Relaxed crystal structures

In16Nb15MoO48 (P1), relaxed in r2SCAN+rVV10:
{"group": "P1", "cell": {"a": 10.529, "b": 10.55, "c": 15.189, "alpha": 110.02, "beta": 69.85, "gamma": 120.16}, "sites": [["In", "1a", 0.4397, 0.0603, 0.181], ["In", "1a", 0.0624, 0.4392, 0.3208], ["In", "1a", 0.4407, 0.0574, 0.6836], ["In", "1a", 0.0499, 0.4293, 0.8218], ["In", "1a", 0.4405, 0.553, 0.1843], ["In", "1a", 0.0619, 0.9396, 0.3208], ["In", "1a", 0.4402, 0.5578, 0.6841], ["In", "1a", 0.0606, 0.9365, 0.8196], ["In", "1a", 0.9327, 0.055, 0.1836], ["In", "1a", 0.5617, 0.4393, 0.3208], ["In", "1a", 0.9408, 0.0574, 0.6832], ["In", "1a", 0.5628, 0.438, 0.822], ["In", "1a", 0.9434, 0.5615, 0.1836], ["In", "1a", 0.5604, 0.9381, 0.3207], ["In", "1a", 0.9405, 0.558, 0.6835], ["In", "1a", 0.5666, 0.9418, 0.8221], ["Mo", "1a", 0.3228, 0.1654, 0.0123], ["Nb", "1a", 0.1723, 0.3273, 0.4896], ["Nb", "1a", 0.3305, 0.1691, 0.5147], ["Nb", "1a", 0.1737, 0.3277, 0.9915], ["Nb", "1a", 0.3335, 0.6684, 0.0156], ["Nb", "1a", 0.1721, 0.8273, 0.4893], ["Nb", "1a", 0.3298, 0.669, 0.5151], ["Nb", "1a", 0.1773, 0.8218, 0.9842], ["Nb", "1a", 0.8305, 0.1711, 0.0154], ["Nb", "1a", 0.6724, 0.3278, 0.4894], ["Nb", "1a", 0.8303, 0.1694, 0.5145], ["Nb", "1a", 0.6622, 0.3241, 0.9954], ["Nb", "1a", 0.8323, 0.6662, 0.0125], ["Nb", "1a", 0.6721, 0.8279, 0.4894], ["Nb", "1a", 0.8299, 0.6693, 0.5146], ["Nb", "1a", 0.6754, 0.829, 0.9899], ["O", "1a", 0.026, 0.2857, 0.4235], ["O", "1a", 0.4729, 0.2115, 0.0827], ["O", "1a", 0.2139, 0.1576, 0.4236], ["O", "1a", 0.2932, 0.3425, 0.0809], ["O", "1a", 0.3426, 0.4748, 0.4242], ["O", "1a", 0.1634, 0.0254, 0.0762], ["O", "1a", 0.0261, 0.2888, 0.9263], ["O", "1a", 0.4769, 0.211, 0.5807], ["O", "1a", 0.2114, 0.1549, 0.9221], ["O", "1a", 0.2882, 0.3384, 0.5807], ["O", "1a", 0.3442, 0.4739, 0.9249], ["O", "1a", 0.16, 0.0216, 0.5802], ["O", "1a", 0.0259, 0.786, 0.4233], ["O", "1a", 0.4786, 0.7106, 0.0814], ["O", "1a", 0.2135, 0.6573, 0.4238], ["O", "1a", 0.2882, 0.8366, 0.0792], ["O", "1a", 0.3431, 0.9744, 0.4236], ["O", "1a", 0.161, 0.5221, 0.0812], ["O", "1a", 0.0282, 0.7838, 0.9212], ["O", "1a", 0.4768, 0.7113, 0.5808], ["O", "1a", 0.2156, 0.6533, 0.9212], ["O", "1a", 0.288, 0.8387, 0.5807], ["O", "1a", 0.3482, 0.9721, 0.9244], ["O", "1a", 0.1597, 0.5218, 0.5808], ["O", "1a", 0.5256, 0.2857, 0.4236], ["O", "1a", 0.9773, 0.2102, 0.0815], ["O", "1a", 0.7142, 0.1582, 0.4235], ["O", "1a", 0.7849, 0.338, 0.0833], ["O", "1a", 0.8422, 0.475, 0.4236], ["O", "1a", 0.6622, 0.0223, 0.0814], ["O", "1a", 0.5176, 0.2794, 0.9251], ["O", "1a", 0.9766, 0.2105, 0.5805], ["O", "1a", 0.7134, 0.1594, 0.9259], ["O", "1a", 0.789, 0.3394, 0.5804], ["O", "1a", 0.8358, 0.4705, 0.9248], ["O", "1a", 0.6599, 0.0223, 0.5803], ["O", "1a", 0.5253, 0.7863, 0.4238], ["O", "1a", 0.9798, 0.7105, 0.0782], ["O", "1a", 0.7135, 0.6579, 0.4237], ["O", "1a", 0.7915, 0.8384, 0.0793], ["O", "1a", 0.8424, 0.9748, 0.4234], ["O", "1a", 0.6593, 0.5234, 0.0817], ["O", "1a", 0.5271, 0.7857, 0.9244], ["O", "1a", 0.9766, 0.711, 0.5804], ["O", "1a", 0.716, 0.6585, 0.9229], ["O", "1a", 0.7891, 0.8397, 0.5803], ["O", "1a", 0.8432, 0.9762, 0.9235], ["O", "1a", 0.66, 0.5223, 0.5806]]}

PdIn16Nb15O48 (P1), relaxed in r2SCAN+rVV10:
{"group": "P1", "cell": {"a": 10.385, "b": 10.479, "c": 14.759, "alpha": 110.12, "beta": 68.9, "gamma": 120.37}, "sites": [["In", "1a", 0.4397, 0.0603, 0.181], ["In", "1a", 0.0791, 0.4848, 0.3141], ["In", "1a", 0.4399, 0.1092, 0.6987], ["In", "1a", 0.0729, 0.4449, 0.8301], ["In", "1a", 0.4817, 0.621, 0.1896], ["In", "1a", 0.0823, 0.9814, 0.3136], ["In", "1a", 0.4462, 0.5947, 0.6938], ["In", "1a", 0.07, 0.9898, 0.8253], ["In", "1a", 0.943, 0.0534, 0.1804], ["In", "1a", 0.5848, 0.4954, 0.3145], ["In", "1a", 0.9493, 0.1023, 0.6936], ["In", "1a", 0.566, 0.4765, 0.8254], ["In", "1a", 0.9458, 0.5984, 0.1796], ["In", "1a", 0.5837, 0.978, 0.3156], ["In", "1a", 0.9414, 0.6052, 0.694], ["In", "1a", 0.608, 0.9539, 0.8186], ["Pd", "1a", 0.3454, 0.1894, 0.0046], ["Nb", "1a", 0.1848, 0.3745, 0.493], ["Nb", "1a", 0.3407, 0.2111, 0.5121], ["Nb", "1a", 0.1918, 0.3543, 1.0259], ["Nb", "1a", 0.3291, 0.6827, 0.0053], ["Nb", "1a", 0.1829, 0.8714, 0.4929], ["Nb", "1a", 0.3395, 0.7152, 0.5207], ["Nb", "1a", 0.208, 0.8786, 0.9783], ["Nb", "1a", 0.8486, 0.2049, 0.015], ["Nb", "1a", 0.6816, 0.3697, 0.4909], ["Nb", "1a", 0.8414, 0.2144, 0.5181], ["Nb", "1a", 0.6543, 0.3423, 1.0032], ["Nb", "1a", 0.857, 0.68, -0.0065], ["Nb", "1a", 0.6836, 0.8772, 0.4975], ["Nb", "1a", 0.8394, 0.7109, 0.5134], ["Nb", "1a", 0.6787, 0.8552, 1.0039], ["O", "1a", 0.0382, 0.3326, 0.4245], ["O", "1a", 0.4822, 0.2165, 0.0881], ["O", "1a", 0.2231, 0.1995, 0.4212], ["O", "1a", 0.301, 0.4245, 0.1206], ["O", "1a", 0.3594, 0.5234, 0.4255], ["O", "1a", 0.1584, 0.037, 0.0764], ["O", "1a", 0.0423, 0.3184, 0.9366], ["O", "1a", 0.4834, 0.2544, 0.5846], ["O", "1a", 0.2109, 0.18, 0.9308], ["O", "1a", 0.3024, 0.3854, 0.5836], ["O", "1a", 0.3552, 0.4955, 0.935], ["O", "1a", 0.1622, 0.0658, 0.5834], ["O", "1a", 0.0412, 0.8326, 0.4204], ["O", "1a", 0.4798, 0.743, 0.0892], ["O", "1a", 0.2272, 0.7019, 0.4247], ["O", "1a", 0.3105, 0.8735, 0.0706], ["O", "1a", 0.3615, 1.0187, 0.4241], ["O", "1a", 0.1554, 0.5535, 0.0884], ["O", "1a", 0.0466, 0.8176, 0.9099], ["O", "1a", 0.4845, 0.7534, 0.5896], ["O", "1a", 0.2136, 0.6664, 0.9211], ["O", "1a", 0.294, 0.8843, 0.5891], ["O", "1a", 0.3821, 0.9477, 0.8807], ["O", "1a", 0.1636, 0.5644, 0.5876], ["O", "1a", 0.5392, 0.3306, 0.4194], ["O", "1a", 0.9808, 0.2303, 0.0978], ["O", "1a", 0.7218, 0.1968, 0.4237], ["O", "1a", 0.7981, 0.3706, 0.088], ["O", "1a", 0.8552, 0.5195, 0.4221], ["O", "1a", 0.6653, 0.0476, 0.0886], ["O", "1a", 0.5414, 0.3303, 0.9217], ["O", "1a", 0.985, 0.2508, 0.5874], ["O", "1a", 0.7227, 0.1817, 0.9275], ["O", "1a", 0.7991, 0.3858, 0.5843], ["O", "1a", 0.8598, 0.4892, 0.9185], ["O", "1a", 0.6664, 0.0681, 0.59], ["O", "1a", 0.5385, 0.8399, 0.4287], ["O", "1a", 0.9946, 0.7338, 0.0711], ["O", "1a", 0.722, 0.7027, 0.4242], ["O", "1a", 0.8002, 0.8554, 0.0813], ["O", "1a", 0.8588, 1.0212, 0.4257], ["O", "1a", 0.6714, 0.547, 0.0798], ["O", "1a", 0.5415, 0.8023, 0.9192], ["O", "1a", 0.9834, 0.751, 0.584], ["O", "1a", 0.7241, 0.6813, 0.9205], ["O", "1a", 0.806, 0.8882, 0.5844], ["O", "1a", 0.8544, 1.0046, 0.9275], ["O", "1a", 0.6629, 0.5653, 0.5838]]}

In16Nb15TcO48 (R3), no spin, relaxed in r2SCAN+rVV10:
{"group": "R3", "cell": {"a": 10.339, "c": 40.473}, "sites": [["In", "3a", 0, 0, 0], ["In", "3a", 0, 0, 0.1175], ["In", "3a", 0, 0, 0.4931], ["In", "3a", 0, 0, 0.6216], ["In", "9b", 0.021, 0.5112, 0.4951], ["In", "9b", 0.1695, 0.3429, 0.9559], ["In", "9b", 0.1733, 0.3511, 0.3323], ["In", "9b", 0.1762, 0.8209, 0.4516], ["Nb", "3a", 0, 0, 0.2269], ["Nb", "3a", 0, 0, 0.7246], ["Nb", "3a", 0, 0, 0.8919], ["Nb", "9b", 0.0008, 0.5016, 0.887], ["Nb", "9b", 0.0018, 0.5012, 0.2295], ["Nb", "9b", 0.1752, 0.3511, 0.7252], ["Nb", "9b", 0.1873, 0.8121, 0.059], ["Tc", "3a", 0, 0, 0.3926], ["O", "9b", 0.0029, 0.3211, 0.5316], ["O", "9b", 0.0043, 0.6789, 0.0852], ["O", "9b", 0.0043, 0.8162, 0.5306], ["O", "9b", 0.0048, 0.186, 0.0855], ["O", "9b", 0.0048, 0.3254, 0.0322], ["O", "9b", 0.0054, 0.8186, 0.032], ["O", "9b", 0.0056, 0.1666, 0.4232], ["O", "9b", 0.0064, 0.8409, 0.3618], ["O", "9b", 0.0111, 0.8453, 0.1967], ["O", "9b", 0.0182, 0.6702, 0.2524], ["O", "9b", 0.0189, 0.1681, 0.2511], ["O", "9b", 0.0228, 0.1681, 0.7525], ["O", "9b", 0.0231, 0.8535, 0.6975], ["O", "9b", 0.1586, 0.4886, 0.2516], ["O", "9b", 0.1652, 0.1503, 0.8666], ["O", "9b", 0.1686, 0.0162, 0.9208]]}

In16Nb15ReO48 (R3), relaxed in r2SCAN+rVV10:
{"group": "R3", "cell": {"a": 10.47, "c": 41.171}, "sites": [["In", "3a", 0, 0, 0], ["In", "3a", 0, 0, 0.1196], ["In", "3a", 0, 0, 0.4967], ["In", "3a", 0, 0, 0.6209], ["In", "9b", 0.0011, 0.5005, 0.6211], ["In", "9b", 0.0022, 0.5004, 0.4973], ["In", "9b", 0.0097, 0.5066, 0.9982], ["In", "9b", 0.1668, 0.8322, 0.4528], ["Nb", "3a", 0, 0, 0.2296], ["Nb", "3a", 0, 0, 0.3907], ["Nb", "3a", 0, 0, 0.8889], ["Nb", "9b", 0.0003, 0.4998, 0.2297], ["Nb", "9b", 0.0002, 0.5004, 0.8884], ["Nb", "9b", 0.0047, 0.5014, 0.7284], ["Nb", "9b", 0.0112, 0.5065, 0.3903], ["Re", "3a", 0, 0, 0.7256], ["O", "9b", 0.0015, 0.1853, 0.5325], ["O", "9b", 0.002, 0.6852, 0.5325], ["O", "9b", 0.006, 0.1654, 0.6985], ["O", "9b", 0.0106, 0.8452, 0.752], ["O", "9b", 0.0169, 0.1652, 0.1991], ["O", "9b", 0.0178, 0.3491, 0.7526], ["O", "9b", 0.0177, 0.8497, 0.2522], ["O", "9b", 0.0187, 0.35, 0.2524], ["O", "9b", 0.0189, 0.6671, 0.6991], ["O", "9b", 0.1497, 0.4817, 0.6999], ["O", "9b", 0.1498, 0.6683, 0.2523], ["O", "9b", 0.1495, 0.6692, 0.7524], ["O", "9b", 0.1654, 0.1481, 0.9192], ["O", "9b", 0.1672, 0.1485, 0.4191], ["O", "9b", 0.1679, 0.0182, 0.866], ["O", "9b", 0.1678, 0.02, 0.366]]}

AgIn16Nb15O48 (P1), relaxed in r2SCAN+rVV10:
{"group": "P1", "cell": {"a": 10.431, "b": 10.449, "c": 15.546, "alpha": 114.94, "beta": 64.83, "gamma": 120.59}, "sites": [["In", "1a", 0.4397, 0.0603, 0.181], ["In", "1a", 0.1061, 0.3822, 0.3408], ["In", "1a", 0.4219, 0.0784, 0.7995], ["In", "1a", 0.0795, 0.4202, 0.8307], ["In", "1a", 0.4602, 0.6019, 0.1756], ["In", "1a", 0.1179, 0.8726, 0.3184], ["In", "1a", 0.4642, 0.5356, 0.6947], ["In", "1a", 0.057, 0.9159, 0.8233], ["In", "1a", 0.9058, 0.0502, 0.1778], ["In", "1a", 0.6172, 0.3715, 0.3188], ["In", "1a", 0.9612, 0.0341, 0.6957], ["In", "1a", 0.586, 0.4465, 0.8225], ["In", "1a", 0.9304, 0.5748, 0.1774], ["In", "1a", 0.6167, 0.8819, 0.3269], ["In", "1a", 0.9693, 0.5419, 0.6958], ["In", "1a", 0.5946, 0.9096, 0.8233], ["Ag", "1a", 0.2672, 0.2496, 0.1884], ["Nb", "1a", 0.2158, 0.2845, 0.4941], ["Nb", "1a", 0.3726, 0.1299, 0.5165], ["Nb", "1a", 0.1896, 0.3121, 1.0063], ["Nb", "1a", 0.3157, 0.6549, 0.0066], ["Nb", "1a", 0.2167, 0.7859, 0.4966], ["Nb", "1a", 0.3732, 0.6292, 0.5164], ["Nb", "1a", 0.1927, 0.8705, 1.0027], ["Nb", "1a", 0.8427, 0.1832, 0.0103], ["Nb", "1a", 0.7077, 0.2823, 0.5013], ["Nb", "1a", 0.8669, 0.127, 0.5237], ["Nb", "1a", 0.6321, 0.3081, 1.0013], ["Nb", "1a", 0.8495, 0.6539, 0.0005], ["Nb", "1a", 0.7188, 0.7859, 0.493], ["Nb", "1a", 0.8754, 0.6264, 0.5108], ["Nb", "1a", 0.6703, 0.8288, 1.0028], ["O", "1a", 0.0713, 0.2386, 0.428], ["O", "1a", 0.4742, 0.2009, 0.0925], ["O", "1a", 0.2591, 0.1035, 0.4256], ["O", "1a", 0.3121, 0.3939, 0.0894], ["O", "1a", 0.3955, 0.4221, 0.4209], ["O", "1a", 0.1219, 0.021, 0.0936], ["O", "1a", 0.0409, 0.2873, 0.9321], ["O", "1a", 0.5085, 0.1902, 0.5902], ["O", "1a", 0.2136, 0.1367, 0.9164], ["O", "1a", 0.3282, 0.3103, 0.5846], ["O", "1a", 0.3508, 0.4649, 0.9266], ["O", "1a", 0.1896, -0.0153, 0.5815], ["O", "1a", 0.0818, 0.7341, 0.4186], ["O", "1a", 0.4642, 0.725, 0.09], ["O", "1a", 0.2588, 0.6008, 0.4229], ["O", "1a", 0.2953, 0.8595, 0.0805], ["O", "1a", 0.4039, 0.926, 0.425], ["O", "1a", 0.1443, 0.5326, 0.0891], ["O", "1a", 0.0408, 0.7868, 0.9243], ["O", "1a", 0.5144, 0.667, 0.5804], ["O", "1a", 0.2111, 0.6484, 0.9289], ["O", "1a", 0.3155, 0.7966, 0.585], ["O", "1a", 0.3705, 0.9545, 0.9103], ["O", "1a", 0.1939, 0.4869, 0.585], ["O", "1a", 0.579, 0.2358, 0.4219], ["O", "1a", 0.9745, 0.208, 0.0884], ["O", "1a", 0.7473, 0.0972, 0.4341], ["O", "1a", 0.791, 0.3547, 0.0851], ["O", "1a", 0.8969, 0.4191, 0.4227], ["O", "1a", 0.66, 0.0342, 0.0914], ["O", "1a", 0.5497, 0.2869, 0.91], ["O", "1a", 1.0129, 0.1743, 0.5882], ["O", "1a", 0.715, 0.1442, 0.9289], ["O", "1a", 0.8288, 0.3108, 0.5874], ["O", "1a", 0.8549, 0.4579, 0.9251], ["O", "1a", 0.703, -0.019, 0.5891], ["O", "1a", 0.5791, 0.7461, 0.4232], ["O", "1a", 0.9701, 0.7102, 0.084], ["O", "1a", 0.7616, 0.6025, 0.4229], ["O", "1a", 0.7795, 0.8347, 0.084], ["O", "1a", 0.8992, 0.9259, 0.4217], ["O", "1a", 0.6469, 0.5225, 0.081], ["O", "1a", 0.5357, 0.774, 0.9242], ["O", "1a", 1.0116, 0.6714, 0.5827], ["O", "1a", 0.7236, 0.649, 0.9231], ["O", "1a", 0.8349, 0.8076, 0.5809], ["O", "1a", 0.849, 0.9673, 0.926], ["O", "1a", 0.6947, 0.4895, 0.5831]]}

In16Nb15WO48 (P1), relaxed in r2SCAN+rVV10:
{"group": "P1", "cell": {"a": 10.509, "b": 10.525, "c": 15.213, "alpha": 109.94, "beta": 69.91, "gamma": 120.04}, "sites": [["In", "1a", 0.4397, 0.0603, 0.181], ["In", "1a", 0.0591, 0.4383, 0.322], ["In", "1a", 0.4384, 0.0574, 0.6843], ["In", "1a", 0.0506, 0.4278, 0.8234], ["In", "1a", 0.4441, 0.5606, 0.1882], ["In", "1a", 0.06, 0.9394, 0.3214], ["In", "1a", 0.4368, 0.5562, 0.6845], ["In", "1a", 0.0553, 0.9325, 0.8181], ["In", "1a", 0.9307, 0.0533, 0.1848], ["In", "1a", 0.5587, 0.4375, 0.3219], ["In", "1a", 0.938, 0.0562, 0.6837], ["In", "1a", 0.5606, 0.442, 0.8229], ["In", "1a", 0.9391, 0.5616, 0.1839], ["In", "1a", 0.558, 0.9381, 0.3213], ["In", "1a", 0.9376, 0.5565, 0.6848], ["In", "1a", 0.5624, 0.9394, 0.8225], ["W", "1a", 0.3211, 0.1691, 0.0096], ["Nb", "1a", 0.1696, 0.327, 0.4905], ["Nb", "1a", 0.3274, 0.1679, 0.5153], ["Nb", "1a", 0.1742, 0.3249, 0.9964], ["Nb", "1a", 0.3273, 0.6668, 0.0168], ["Nb", "1a", 0.169, 0.8262, 0.49], ["Nb", "1a", 0.3275, 0.6686, 0.5161], ["Nb", "1a", 0.1728, 0.8238, 0.9867], ["Nb", "1a", 0.8334, 0.1708, 0.0116], ["Nb", "1a", 0.6694, 0.3267, 0.4904], ["Nb", "1a", 0.8275, 0.1684, 0.5154], ["Nb", "1a", 0.6625, 0.3248, 0.9969], ["Nb", "1a", 0.8284, 0.6666, 0.0123], ["Nb", "1a", 0.6695, 0.827, 0.4901], ["Nb", "1a", 0.8271, 0.6681, 0.5154], ["Nb", "1a", 0.6694, 0.8305, 0.9927], ["O", "1a", 0.023, 0.2856, 0.4246], ["O", "1a", 0.4671, 0.2063, 0.0794], ["O", "1a", 0.2112, 0.1569, 0.4244], ["O", "1a", 0.2917, 0.3438, 0.0876], ["O", "1a", 0.3401, 0.4742, 0.425], ["O", "1a", 0.1589, 0.029, 0.0759], ["O", "1a", 0.0251, 0.2887, 0.928], ["O", "1a", 0.4739, 0.2095, 0.5813], ["O", "1a", 0.2113, 0.1494, 0.9178], ["O", "1a", 0.2855, 0.3379, 0.5814], ["O", "1a", 0.3426, 0.4724, 0.929], ["O", "1a", 0.1565, 0.0208, 0.5809], ["O", "1a", 0.0227, 0.7849, 0.4241], ["O", "1a", 0.4737, 0.7123, 0.0834], ["O", "1a", 0.211, 0.6564, 0.4247], ["O", "1a", 0.2841, 0.8374, 0.0804], ["O", "1a", 0.3399, 0.9736, 0.4244], ["O", "1a", 0.1542, 0.5216, 0.0813], ["O", "1a", 0.0245, 0.7837, 0.9219], ["O", "1a", 0.4743, 0.7101, 0.5816], ["O", "1a", 0.214, 0.6564, 0.9222], ["O", "1a", 0.2853, 0.8382, 0.5814], ["O", "1a", 0.344, 0.977, 0.9263], ["O", "1a", 0.157, 0.5212, 0.5816], ["O", "1a", 0.5226, 0.2851, 0.4245], ["O", "1a", 0.9758, 0.207, 0.0816], ["O", "1a", 0.7113, 0.157, 0.4245], ["O", "1a", 0.7804, 0.3355, 0.0829], ["O", "1a", 0.8397, 0.4738, 0.4245], ["O", "1a", 0.6608, 0.0233, 0.081], ["O", "1a", 0.5133, 0.2827, 0.927], ["O", "1a", 0.9741, 0.2096, 0.5812], ["O", "1a", 0.7123, 0.1597, 0.9248], ["O", "1a", 0.7856, 0.3382, 0.5813], ["O", "1a", 0.832, 0.4699, 0.925], ["O", "1a", 0.6571, 0.0213, 0.5811], ["O", "1a", 0.5225, 0.7858, 0.4249], ["O", "1a", 0.9771, 0.7124, 0.0788], ["O", "1a", 0.7105, 0.6565, 0.4246], ["O", "1a", 0.7867, 0.8377, 0.0808], ["O", "1a", 0.8402, 0.9739, 0.4245], ["O", "1a", 0.6577, 0.523, 0.0828], ["O", "1a", 0.5227, 0.785, 0.9256], ["O", "1a", 0.9739, 0.7095, 0.581], ["O", "1a", 0.7118, 0.659, 0.9246], ["O", "1a", 0.7863, 0.8387, 0.581], ["O", "1a", 0.8399, 0.9748, 0.9235], ["O", "1a", 0.6567, 0.5212, 0.5812]]}

AuIn16Nb15O48 (P1), relaxed in r2SCAN+rVV10:
{"group": "P1", "cell": {"a": 10.415, "b": 10.436, "c": 15.571, "alpha": 114.22, "beta": 66.01, "gamma": 120.54}, "sites": [["In", "1a", 0.4397, 0.0603, 0.181], ["In", "1a", 0.0115, 0.4702, 0.3674], ["In", "1a", 0.3892, 0.1254, 0.7109], ["In", "1a", 0.0733, 0.42, 0.8363], ["In", "1a", 0.451, 0.5515, 0.1849], ["In", "1a", 0.0328, 0.9423, 0.3192], ["In", "1a", 0.3825, 0.6086, 0.7087], ["In", "1a", 0.0433, 0.8728, 0.8421], ["In", "1a", 0.9454, 0.0473, 0.1836], ["In", "1a", 0.5671, 0.4522, 0.3103], ["In", "1a", 0.8807, 0.1154, 0.7091], ["In", "1a", 0.6027, 0.4301, 0.8407], ["In", "1a", 0.9359, 0.5563, 0.1832], ["In", "1a", 0.5241, 0.9409, 0.3283], ["In", "1a", 0.8798, 0.6023, 0.7043], ["In", "1a", 0.5779, 0.9021, 0.8419], ["Au", "1a", 0.1296, 0.3838, 0.1943], ["Nb", "1a", 0.1235, 0.3562, 0.5086], ["Nb", "1a", 0.2798, 0.198, 0.5249], ["Nb", "1a", 0.328, 0.1561, 0.9908], ["Nb", "1a", 0.327, 0.6006, 0.0031], ["Nb", "1a", 0.1162, 0.8634, 0.5203], ["Nb", "1a", 0.2745, 0.7023, 0.5414], ["Nb", "1a", 0.1976, 0.8229, 1.0104], ["Nb", "1a", 0.8918, 0.1692, 0.0018], ["Nb", "1a", 0.6153, 0.3493, 0.5109], ["Nb", "1a", 0.7758, 0.1944, 0.5324], ["Nb", "1a", 0.6721, 0.2947, 1.0051], ["Nb", "1a", 0.8433, 0.6489, 0.0132], ["Nb", "1a", 0.6208, 0.8524, 0.5072], ["Nb", "1a", 0.7744, 0.7006, 0.5364], ["Nb", "1a", 0.6642, 0.8276, 1.0195], ["O", "1a", -0.0238, 0.3161, 0.4442], ["O", "1a", 0.476, 0.1903, 0.0785], ["O", "1a", 0.1625, 0.1749, 0.4383], ["O", "1a", 0.3206, 0.3395, 0.0741], ["O", "1a", 0.289, 0.5041, 0.4455], ["O", "1a", 0.1658, 0.0165, 0.0773], ["O", "1a", 0.044, 0.2715, 0.9127], ["O", "1a", 0.4163, 0.2463, 0.6007], ["O", "1a", 0.2166, 0.0818, 0.9012], ["O", "1a", 0.2399, 0.3798, 0.5943], ["O", "1a", 0.3895, 0.4512, 0.9117], ["O", "1a", 0.0976, 0.0632, 0.6035], ["O", "1a", -0.0232, 0.8043, 0.4476], ["O", "1a", 0.4719, 0.684, 0.0879], ["O", "1a", 0.1532, 0.6767, 0.453], ["O", "1a", 0.303, 0.8336, 0.0875], ["O", "1a", 0.2936, 0.9924, 0.444], ["O", "1a", 0.144, 0.5188, 0.0893], ["O", "1a", 0.044, 0.7547, 0.9275], ["O", "1a", 0.4177, 0.7415, 0.6053], ["O", "1a", 0.2226, 0.6257, 0.9306], ["O", "1a", 0.2319, 0.883, 0.6084], ["O", "1a", 0.3692, 0.9459, 0.9253], ["O", "1a", 0.0912, 0.5577, 0.6085], ["O", "1a", 0.4814, 0.3032, 0.4369], ["O", "1a", 0.9764, 0.1725, 0.0854], ["O", "1a", 0.6629, 0.1738, 0.4413], ["O", "1a", 0.8062, 0.3306, 0.0814], ["O", "1a", 0.8001, 0.4968, 0.4449], ["O", "1a", 0.6593, 0.019, 0.0916], ["O", "1a", 0.5473, 0.2641, 0.9178], ["O", "1a", 0.9191, 0.2421, 0.6], ["O", "1a", 0.7222, 0.1215, 0.9292], ["O", "1a", 0.7333, 0.3758, 0.5998], ["O", "1a", 0.8564, 0.4474, 0.9261], ["O", "1a", 0.6003, 0.0556, 0.6022], ["O", "1a", 0.4716, 0.8113, 0.4477], ["O", "1a", 0.9833, 0.7067, 0.0914], ["O", "1a", 0.6644, 0.6738, 0.4418], ["O", "1a", 0.7905, 0.8296, 0.0932], ["O", "1a", 0.7955, 0.9943, 0.4395], ["O", "1a", 0.6668, 0.507, 0.0886], ["O", "1a", 0.5391, 0.7682, 0.9345], ["O", "1a", 0.9091, 0.7416, 0.6109], ["O", "1a", 0.7288, 0.6405, 0.935], ["O", "1a", 0.7352, 0.8796, 0.5993], ["O", "1a", 0.8576, 0.9478, 0.9304], ["O", "1a", 0.5937, 0.554, 0.6011]]}
